Relaxed surfaces of CoIn3Cu4Te8 (P-4)

Miller indices refer to the conventional cell with roughly a = 6.1 Å, c = 12.1 Å. A slab's termination, or an adsorbate's site, needn't be the most stable one. Unless it was free, the lattice is the bulk crystal's, which may come from another functional.

A (110) slab (2 Co, 8 Cu, 6 In and 16 Te atoms, net moment 4.5 μB), relaxed in r2SCAN with the first 16 atoms held:
32
Lattice="8.6991 0 0 0 12.269 0 0 0 21.1726" pbc="T T F"
Te 6.378 4.553 9.345
Te 2.171 10.885 9.329
Cu 0 0 9.491
Co 4.35 0 9.491
In 0 6.135 9.491
Cu 4.35 6.135 9.491
Te 2.321 4.553 9.636
Te 6.528 10.885 9.653
Te 4.495 7.716 11.52
Te 0.162 1.384 11.662
Te 4.187 1.384 11.669
In 6.524 2.933 11.666
Cu 2.175 2.98 11.666
In 2.175 9.336 11.666
Cu 6.524 9.289 11.666
Te 8.554 7.716 11.812
Te 0.057 7.617 7.104
Te 4.493 1.201 7.218
Te 8.493 1.165 7.161
Te 4.096 7.409 7.218
In 2.099 2.388 7.888
Cu 2.135 8.802 7.936
In 6.333 8.789 7.878
Cu 6.531 2.471 7.967
Cu 8.679 5.648 13.233
In 4.197 5.619 13.304
Cu 4.28 11.804 13.351
Co 0.027 11.911 13.473
Te 6.518 10.807 13.713
Te 1.943 4.28 13.948
Te 6.605 4.456 14.052
Te 2.161 10.697 14.119

A (110) slab (2 Co, 8 Cu, 6 In and 16 Te atoms, net moment 4.5 μB), relaxed in r2SCAN with the first 16 atoms held:
32
Lattice="8.6991 0 0 0 12.269 0 0 0 21.1726" pbc="T T F"
Te 2.161 10.697 5.803
Te 6.605 4.456 5.871
Te 1.943 4.28 5.974
Te 6.518 10.807 6.209
Co 0.027 11.911 6.45
In 4.197 5.619 6.618
Cu 4.28 11.804 6.571
Cu 8.679 5.648 6.69
Te 8.554 7.716 8.111
Te 0.162 1.384 8.261
Te 4.187 1.384 8.253
In 6.524 2.933 8.257
Cu 2.175 2.98 8.257
In 2.175 9.336 8.257
Cu 6.524 9.289 8.257
Te 4.495 7.716 8.403
Te 2.365 4.568 10.273
Te 6.547 10.897 10.266
In 0.019 6.122 10.446
Cu 0.012 0.108 10.528
Co 4.349 12.258 10.452
Te 6.36 4.569 10.56
Cu 4.368 6.259 10.569
Te 2.158 10.857 10.596
In 2.099 2.409 12.022
Cu 6.514 2.497 11.957
Cu 2.126 8.797 12.018
In 6.341 8.802 12.041
Te 4.484 1.208 12.711
Te 8.487 1.241 12.826
Te 4.103 7.471 12.814
Te 0.049 7.601 12.833

A (110) slab with H added as an adsorbate (2 Co, 8 Cu, 1 H, 6 In and 16 Te atoms, net moment 5.5 μB), relaxed in r2SCAN with the first 16 atoms held:
33
Lattice="8.6991 0 0 0 12.269 0 0 0 21.1726" pbc="T T F"
Te 8.493 1.165 5.911
Te 0.057 7.617 5.854
Te 4.493 1.201 5.968
Te 4.096 7.409 5.968
In 2.099 2.388 6.638
In 6.333 8.789 6.628
Cu 6.531 2.471 6.717
Cu 2.135 8.802 6.686
Te 6.378 4.553 8.095
Te 2.171 10.885 8.079
Cu 0 0 8.241
Co 4.35 0 8.241
In 0 6.135 8.241
Cu 4.35 6.135 8.241
Te 2.321 4.553 8.386
Te 6.528 10.885 8.403
Te 4.476 7.702 10.288
Te 0.203 1.431 10.351
Te 4.182 1.464 10.374
In 2.177 9.362 10.441
In 6.558 2.973 10.467
Cu 6.513 9.33 10.468
Cu 2.183 3.132 10.581
Te 8.562 7.706 10.576
Cu 8.682 5.67 12.043
Cu 4.279 11.816 11.967
In 4.175 5.612 12.087
H 6.491 9.284 12.142
Co 0.028 11.834 12.06
Te 1.928 4.328 12.849
Te 6.484 10.909 12.838
Te 6.598 4.482 12.855
Te 2.174 10.736 12.865

A (110) slab with H added as an adsorbate (2 Co, 8 Cu, 1 H, 6 In and 16 Te atoms, net moment 5.3 μB), relaxed in r2SCAN with the first 16 atoms held:
33
Lattice="8.6991 0 0 0 12.269 0 0 0 21.1726" pbc="T T F"
Te 8.493 1.165 5.911
Te 0.057 7.617 5.854
Te 4.493 1.201 5.968
Te 4.096 7.409 5.968
In 2.099 2.388 6.638
In 6.333 8.789 6.628
Cu 6.531 2.471 6.717
Cu 2.135 8.802 6.686
Te 6.378 4.553 8.095
Te 2.171 10.885 8.079
Cu 0 0 8.241
Co 4.35 0 8.241
In 0 6.135 8.241
Cu 4.35 6.135 8.241
Te 2.321 4.553 8.386
Te 6.528 10.885 8.403
Te 4.499 7.723 10.303
In 2.135 9.268 10.334
Te 0.1 1.418 10.396
Te 4.092 1.454 10.358
In 6.477 2.951 10.439
Cu 2.038 3.159 10.585
Te 8.501 7.686 10.587
Cu 6.565 9.426 10.652
Cu 5.43 11.631 10.752
Co 8.12 11.506 11.598
Cu 8.624 5.636 12.035
In 4.151 5.624 12.08
Te 1.769 10.923 12.631
Te 6.543 4.448 12.839
Te 1.901 4.351 12.855
Te 6.22 10.645 12.91
H 1.285 9.576 13.49

A (110) slab with CO added as an adsorbate (1 C, 2 Co, 8 Cu, 6 In, 1 O and 16 Te atoms, net moment 4.4 μB), relaxed in r2SCAN with the first 16 atoms held:
34
Lattice="8.6991 0 0 0 12.269 0 0 0 21.1726" pbc="T T F"
Te 8.493 1.165 5.911
Te 0.057 7.617 5.854
Te 4.493 1.201 5.968
Te 4.096 7.409 5.968
In 2.099 2.388 6.638
In 6.333 8.789 6.628
Cu 6.531 2.471 6.717
Cu 2.135 8.802 6.686
Te 6.378 4.553 8.095
Te 2.171 10.885 8.079
Cu 0 0 8.241
Co 4.35 0 8.241
In 0 6.135 8.241
Cu 4.35 6.135 8.241
Te 2.321 4.553 8.386
Te 6.528 10.885 8.403
Te 4.463 7.765 10.273
Te 0.194 1.389 10.37
Te 4.181 1.45 10.378
In 6.57 2.973 10.464
In 2.126 9.403 10.474
Cu 6.525 9.37 10.501
Cu 2.158 3.109 10.561
Te 8.53 7.716 10.569
In 4.205 5.656 12.041
Cu 8.672 5.672 12.022
Cu 4.295 11.896 12.099
Te 6.569 10.974 12.428
Co 0.03 12.228 12.465
Te 1.954 4.364 12.806
Te 6.596 4.48 12.846
Te 2.146 10.832 12.866
C 8.635 1.017 13.94
O 8.55 1.631 14.898

A (110) slab (2 Co, 8 Cu, 6 In and 16 Te atoms, net moment 4.5 μB), relaxed in r2SCAN with the first 16 atoms held:
32
Lattice="8.6991 0 0 0 12.269 0 0 0 21.1726" pbc="T T F"
Te 8.493 1.165 5.911
Te 0.057 7.617 5.854
Te 4.493 1.201 5.968
Te 4.096 7.409 5.968
In 2.099 2.388 6.638
In 6.333 8.789 6.628
Cu 6.531 2.471 6.717
Cu 2.135 8.802 6.686
Te 6.378 4.553 8.095
Te 2.171 10.885 8.079
Cu 0 0 8.241
Co 4.35 0 8.241
In 0 6.135 8.241
Cu 4.35 6.135 8.241
Te 2.321 4.553 8.386
Te 6.528 10.885 8.403
Te 0.192 1.434 10.348
Te 4.483 7.737 10.269
Te 4.175 1.448 10.378
In 6.547 2.983 10.469
In 2.155 9.37 10.461
Cu 6.503 9.385 10.529
Cu 2.176 3.126 10.564
Te 8.526 7.726 10.565
Cu 8.671 5.687 12.024
In 4.194 5.649 12.06
Cu 4.274 11.882 12.076
Co 0.044 11.986 12.181
Te 6.521 10.928 12.516
Te 1.939 4.358 12.816
Te 6.598 4.488 12.854
Te 2.164 10.775 12.88
